Relaxed structures: I4/mmm In(001) on Fm-3m VN(100)

4 cells of In(001) on 5 of VN(100), with [010] along [01-3]; the film is strained by −2.0% and −2.0% in the plane and +4.5% along its normal. The learned potential PET-MAD placed the film on the substrate, for up to three pairs of terminations. DFT then relaxed up to 6 Å on each side of the interface, with the rest of the substrate held and the rest of the film rigid, and the same atoms of each slab alone.

The interface (20 In, 30 N and 30 V atoms), relaxed in r2SCAN+rVV10:
80
Lattice="2.8987 5.7975 0 -5.7975 2.8987 0 0 0 35.84" pbc="T T F"
N -5.793 2.902 6.562
N -2.894 2.902 6.562
N 0.005 2.902 6.562
N -2.894 5.801 6.562
N 0.005 5.801 6.562
V -1.449 1.45 6.81
V -4.348 4.349 6.81
V -1.449 4.349 6.81
V 1.45 4.349 6.81
V -1.449 7.248 6.81
V -2.897 2.895 8.612
V 0.002 2.895 8.612
V -2.897 5.794 8.612
V 0.002 5.794 8.612
V -2.897 8.693 8.612
N -1.445 1.447 8.723
N -4.344 4.346 8.723
N -1.445 4.346 8.723
N 1.453 4.346 8.723
N -1.445 7.245 8.723
N 0 0 10.758
V -1.449 1.449 10.758
N -2.899 2.899 10.758
N 0 2.899 10.758
V -4.348 4.348 10.758
V -1.449 4.348 10.758
V 1.449 4.348 10.758
N -2.899 5.798 10.758
N 0 5.798 10.758
V -1.449 7.247 10.758
V -2.804 2.918 12.721
V -0.136 2.893 12.712
V -2.949 5.884 12.724
V 0.07 5.861 12.714
V -2.89 8.553 12.729
N -1.404 1.413 12.837
N -4.345 4.337 12.794
N 1.386 4.327 12.838
N -1.453 4.412 12.81
N -1.402 7.248 12.832
N -2.908 2.939 14.827
N -0.031 2.871 14.832
N -2.848 5.802 14.838
V -4.358 4.415 14.917
N 0.018 5.761 14.861
N 2.895 5.789 14.864
V -1.529 1.45 14.976
V -1.415 4.333 14.96
V 1.458 4.274 14.971
V -1.382 7.257 14.97
V -2.94 2.785 16.783
V 0.093 2.866 16.793
V -3.025 5.838 16.791
V 0.034 5.906 16.816
V -2.865 8.668 16.818
N -1.452 4.341 16.944
N -1.39 1.471 17.007
N -4.316 4.298 16.984
N 1.41 4.399 17.019
N -1.495 7.196 17.026
In -1.455 4.34 19.317
In -4.368 5.751 19.726
In 0.031 7.228 19.736
In -2.893 8.639 19.857
In -0.777 2.143 22.167
In -3.609 3.648 22.169
In 0.731 4.968 22.16
In -2.096 6.469 22.16
In -1.436 4.304 24.643
In -4.335 5.753 24.643
In 0.013 7.203 24.643
In -2.886 8.652 24.643
In -0.714 2.123 27.063
In -3.613 3.572 27.063
In 0.735 5.022 27.063
In -2.164 6.471 27.063
In -1.439 4.3 29.492
In -4.338 5.749 29.492
In 0.01 7.198 29.492
In -2.888 8.648 29.492

The slab of Fm-3m VN(100) alone (30 N and 30 V atoms), relaxed in r2SCAN+rVV10:
60
Lattice="2.8987 5.7975 0 -5.7975 2.8987 0 0 0 24" pbc="T T F"
N -5.793 2.902 6.77
N -2.894 2.902 6.77
N 0.005 2.902 6.77
N -2.894 5.801 6.77
N 0.005 5.801 6.77
V -1.449 1.45 7.018
V -4.348 4.349 7.018
V -1.449 4.349 7.018
V 1.45 4.349 7.018
V -1.449 7.248 7.018
V -2.897 2.895 8.82
V 0.002 2.895 8.82
V -2.897 5.794 8.82
V 0.002 5.794 8.82
V -2.897 8.693 8.82
N -1.445 1.447 8.931
N -4.344 4.346 8.931
N -1.445 4.346 8.931
N 1.453 4.346 8.931
N -1.445 7.245 8.931
N 0 0 10.966
V -1.449 1.449 10.966
N -2.899 2.899 10.966
N 0 2.899 10.966
V -4.348 4.348 10.966
V -1.449 4.348 10.966
V 1.449 4.348 10.966
N -2.899 5.798 10.966
N 0 5.798 10.966
V -1.449 7.247 10.966
V -2.692 2.898 12.91
V -0.166 2.872 12.901
V -0.087 5.79 12.905
V -2.905 5.965 12.934
V -2.892 8.516 12.932
N -1.437 1.341 13.035
N 1.347 4.331 13.043
N -4.357 4.356 12.968
N -1.496 4.428 13.035
N -1.37 7.294 13.051
N -0.009 2.825 15
N -2.897 2.967 15.001
V -4.355 4.347 15.058
N -2.857 5.808 15.056
N -0.014 5.792 15.073
N 2.849 5.787 15.061
V -1.569 1.466 15.158
V -1.334 4.303 15.171
V 1.404 4.285 15.165
V -1.406 7.319 15.177
V -2.933 2.819 16.947
V 0.016 2.963 16.945
V 0.008 5.81 17.001
V -2.987 5.851 16.957
V -2.839 8.646 16.965
N -1.413 1.452 17.203
N -4.351 4.342 17.171
N -1.496 4.345 17.179
N 1.428 4.389 17.288
N -1.45 7.199 17.29

The strained slab of I4/mmm In(001) alone (20 In atoms), relaxed in r2SCAN+rVV10:
20
Lattice="2.8987 5.7975 0 -5.7975 2.8987 0 0 0 23.04" pbc="T T F"
In -1.325 4.09 6.61
In -4.224 5.54 6.61
In 0.124 6.989 6.61
In -2.775 8.438 6.61
In -0.6 1.917 9.061
In -3.499 3.366 9.061
In 0.849 4.816 9.061
In -2.05 6.265 9.061
In -1.322 4.092 11.519
In -4.221 5.542 11.519
In 0.127 6.991 11.519
In -2.771 8.44 11.519
In -0.6 1.911 13.939
In -3.499 3.361 13.939
In 0.849 4.81 13.939
In -2.049 6.259 13.939
In -1.325 4.088 16.367
In -4.223 5.537 16.367
In 0.125 6.987 16.367
In -2.774 8.436 16.367
